Relaxed surfaces of Y3ZrPd12 (P4/mmm)

Miller indices refer to the conventional cell with roughly a = 4.0 Å, c = 16.2 Å. A slab's termination, or an adsorbate's site, needn't be the most stable one. Unless it was free, the lattice is the bulk crystal's, which may come from another functional.

A (114) slab (60 Pd, 15 Y and 5 Zr atoms), relaxed in r2SCAN:
80
Lattice="5.7528 0 0 0 19.9472 0 0 0 24.8244" pbc="T T F"
Y 0 0.051 7.674
Y 0 9.946 7.676
Pd 2.876 9.941 7.742
Pd 1.451 12.444 7.735
Pd 4.302 12.444 7.735
Pd 0 14.995 7.724
Y 2.876 14.967 7.657
Pd 1.424 17.497 7.74
Pd 4.329 17.497 7.74
Pd 2.876 0.103 7.797
Pd 1.453 2.597 7.825
Pd 4.3 2.597 7.825
Pd 0 4.962 7.812
Pd 1.457 7.365 7.762
Pd 4.296 7.365 7.762
Zr 2.876 5.003 7.95
Zr 0 3.331 10.034
Pd 0 8.285 10.045
Pd 1.424 10.788 10.04
Pd 4.329 10.788 10.04
Y 0 13.309 10.033
Pd 2.876 13.322 10.032
Pd 1.451 15.819 10.02
Pd 4.302 15.819 10.02
Y 2.876 18.326 10.038
Pd 0 18.375 10.044
Pd 1.425 0.927 10.112
Pd 4.328 0.927 10.112
Pd 2.876 3.336 10.118
Pd 1.435 5.747 10.088
Pd 4.318 5.747 10.088
Y 2.876 8.309 10.06
Pd 0 1.678 12.412
Zr 2.876 1.678 12.412
Pd 1.431 4.085 12.391
Pd 4.322 4.085 12.391
Pd 2.876 6.627 12.434
Pd 1.438 9.141 12.423
Pd 4.314 9.141 12.423
Pd 0 11.652 12.412
Y 2.876 11.652 12.412
Pd 1.438 14.162 12.401
Pd 4.314 14.162 12.401
Y 0 16.646 12.356
Pd 2.876 16.676 12.391
Pd 1.431 19.218 12.433
Pd 4.322 19.218 12.433
Y 0 6.657 12.468
Pd 2.876 0.02 14.707
Pd 1.425 2.429 14.712
Pd 4.328 2.429 14.712
Pd 1.435 17.556 14.736
Pd 4.318 17.556 14.736
Zr 0 0.025 14.79
Pd 0 4.928 14.78
Y 2.876 4.977 14.787
Pd 1.451 7.484 14.804
Pd 4.302 7.484 14.804
Y 0 9.994 14.791
Pd 2.876 9.981 14.792
Pd 1.424 12.515 14.784
Pd 4.329 12.515 14.784
Pd 0 15.018 14.779
Y 2.876 14.994 14.764
Zr 2.876 18.3 16.875
Pd 1.453 0.759 16.999
Pd 4.3 0.759 16.999
Pd 2.876 3.253 17.027
Pd 0 18.341 17.012
Pd 1.424 5.806 17.085
Pd 4.329 5.806 17.085
Pd 0 8.308 17.101
Pd 1.451 10.859 17.089
Pd 4.302 10.859 17.089
Y 0 13.357 17.148
Pd 2.876 13.362 17.083
Pd 1.457 15.938 17.062
Pd 4.296 15.938 17.062
Y 0 3.305 17.15
Y 2.876 8.336 17.168

A (001) slab (12 Pd, 3 Y and 1 Zr atoms), relaxed in r2SCAN with the first 6 atoms held:
16
Lattice="4.0679 0 0 0 4.0679 0 0 0 29.5176" pbc="T T F"
Y 0 0 11.792
Pd 2.034 2.034 11.792
Pd 2.034 0 13.86
Pd 0 2.034 13.86
Y 0 0 15.894
Pd 2.034 2.034 15.935
Y 0 0 7.663
Pd 2.034 2.034 7.814
Pd 2.034 0 9.708
Pd 0 2.034 9.708
Pd 2.034 0 18.001
Pd 0 2.034 18.001
Pd 2.034 2.034 19.947
Zr 0 0 19.957
Pd 2.034 0 21.801
Pd 0 2.034 21.801

A (113) slab (60 Pd, 15 Y and 5 Zr atoms), relaxed in r2SCAN with the first 28 atoms held:
80
Lattice="5.7528 0 0 2.8764 18.4384 0 0 0 27.73" pbc="T T F"
Pd 1.438 8.231 11.717
Pd 4.315 8.231 11.717
Zr 2.876 5.854 12.085
Pd 5.753 5.854 12.085
Pd 1.438 3.477 12.454
Pd 4.315 3.477 12.454
Y 5.753 0.932 12.734
Pd 2.876 0.968 12.753
Pd 4.315 16.9 13.053
Pd 7.191 16.9 13.053
Pd 2.876 14.4 13.356
Y 5.753 14.4 13.356
Pd 4.315 11.9 13.66
Pd 7.191 11.9 13.66
Y 2.876 9.429 13.979
Pd 5.753 9.393 13.96
Pd 1.438 6.884 14.259
Pd 4.315 6.884 14.259
Pd 2.876 4.508 14.627
Zr 5.753 4.508 14.627
Pd 1.438 2.131 14.996
Pd 4.315 2.131 14.996
Y 5.753 18.024 15.276
Pd 2.876 18.061 15.295
Pd 4.315 15.554 15.595
Pd 7.191 15.554 15.595
Y 2.876 13.054 15.898
Pd 5.753 13.054 15.898
Y 5.753 3.58 7.728
Pd 2.876 3.596 7.815
Pd 1.415 1.156 8.017
Pd 4.338 1.156 8.017
Y 5.753 17.089 8.25
Pd 2.876 17.126 8.308
Pd 4.324 14.604 8.622
Pd 7.182 14.604 8.622
Y 2.876 12.118 8.859
Pd 5.753 12.119 8.919
Pd 4.336 9.56 9.241
Pd 7.17 9.56 9.241
Pd 2.876 7.165 9.587
Zr 5.753 7.214 9.694
Pd 1.413 4.855 9.848
Pd 4.34 4.855 9.848
Y 2.876 2.265 10.218
Pd 5.753 2.341 10.214
Pd 4.324 18.236 10.499
Pd 7.182 18.236 10.499
Y 2.876 15.747 10.806
Pd 5.753 15.76 10.798
Pd 4.301 13.242 11.104
Pd 7.205 13.242 11.104
Pd 2.876 10.755 11.398
Y 5.753 10.784 11.417
Pd 4.325 10.566 16.205
Pd 7.181 10.566 16.205
Pd 2.876 8.045 16.515
Y 5.753 8.099 16.525
Pd 1.45 5.573 16.795
Pd 4.303 5.573 16.795
Pd 5.753 3.193 17.132
Zr 2.876 3.202 17.202
Pd 1.44 0.783 17.481
Pd 4.313 0.783 17.481
Y 2.876 16.65 17.877
Pd 5.753 16.67 17.869
Pd 4.336 14.167 18.092
Pd 7.169 14.167 18.092
Pd 2.876 11.669 18.391
Y 5.753 11.699 18.459
Pd 1.452 9.207 18.699
Pd 4.3 9.207 18.699
Pd 5.753 6.703 18.98
Y 2.876 6.764 19.106
Pd 1.42 4.253 19.294
Pd 4.333 4.253 19.294
Zr 5.753 1.842 19.491
Pd 2.876 1.953 19.63
Pd 4.312 18.059 19.942
Pd 7.194 18.059 19.942

A (112) slab (48 Pd, 12 Y and 4 Zr atoms), relaxed in r2SCAN:
64
Lattice="5.7528 0 0 0 17.2802 0 0 0 27.433" pbc="T T F"
Pd 1.454 5.315 7.865
Pd 4.299 5.315 7.865
Y 2.876 2.874 8.305
Pd 0 2.917 8.422
Pd 1.455 0.513 9.051
Pd 4.298 0.513 9.051
Y 0 15.381 9.62
Pd 2.876 15.409 9.697
Zr 2.876 6.569 9.799
Pd 0 6.715 9.757
Pd 1.443 4.365 10.416
Pd 4.31 4.365 10.416
Pd 1.422 12.979 10.357
Pd 4.331 12.979 10.357
Y 2.876 10.565 10.906
Pd 0 10.535 10.997
Y 0 1.893 11.064
Pd 2.876 1.967 11.053
Pd 1.458 8.124 11.588
Pd 4.295 8.124 11.588
Pd 1.431 16.809 11.718
Pd 4.321 16.809 11.718
Zr 0 5.813 12.342
Pd 0 14.422 12.345
Pd 2.876 5.781 12.38
Y 2.876 14.404 12.366
Pd 1.45 11.973 13.002
Pd 4.303 11.973 13.002
Pd 1.44 3.462 13.087
Pd 4.313 3.462 13.087
Pd 2.876 9.571 13.622
Y 0 9.591 13.663
Pd 0 1.006 13.811
Y 2.876 0.986 13.77
Pd 1.436 7.115 14.346
Pd 4.317 7.115 14.346
Pd 1.427 15.884 14.431
Pd 4.326 15.884 14.431
Pd 0 4.796 15.053
Zr 2.876 4.764 15.091
Pd 2.876 13.435 15.088
Y 0 13.453 15.067
Pd 1.445 11.048 15.715
Pd 4.308 11.048 15.715
Pd 1.419 2.453 15.845
Pd 4.334 2.453 15.845
Pd 2.876 0.042 16.436
Pd 0 8.61 16.38
Y 2.876 8.684 16.369
Y 0 0.012 16.527
Pd 1.433 6.212 17.017
Pd 4.319 6.212 17.017
Pd 1.455 14.878 17.076
Pd 4.298 14.878 17.076
Zr 0 4.008 17.634
Pd 2.876 3.862 17.676
Pd 0 12.448 17.736
Y 2.876 12.476 17.813
Pd 1.422 10.064 18.382
Pd 4.331 10.064 18.382
Pd 2.876 7.66 19.011
Y 0 7.703 19.128
Pd 1.422 5.262 19.568
Pd 4.33 5.262 19.568
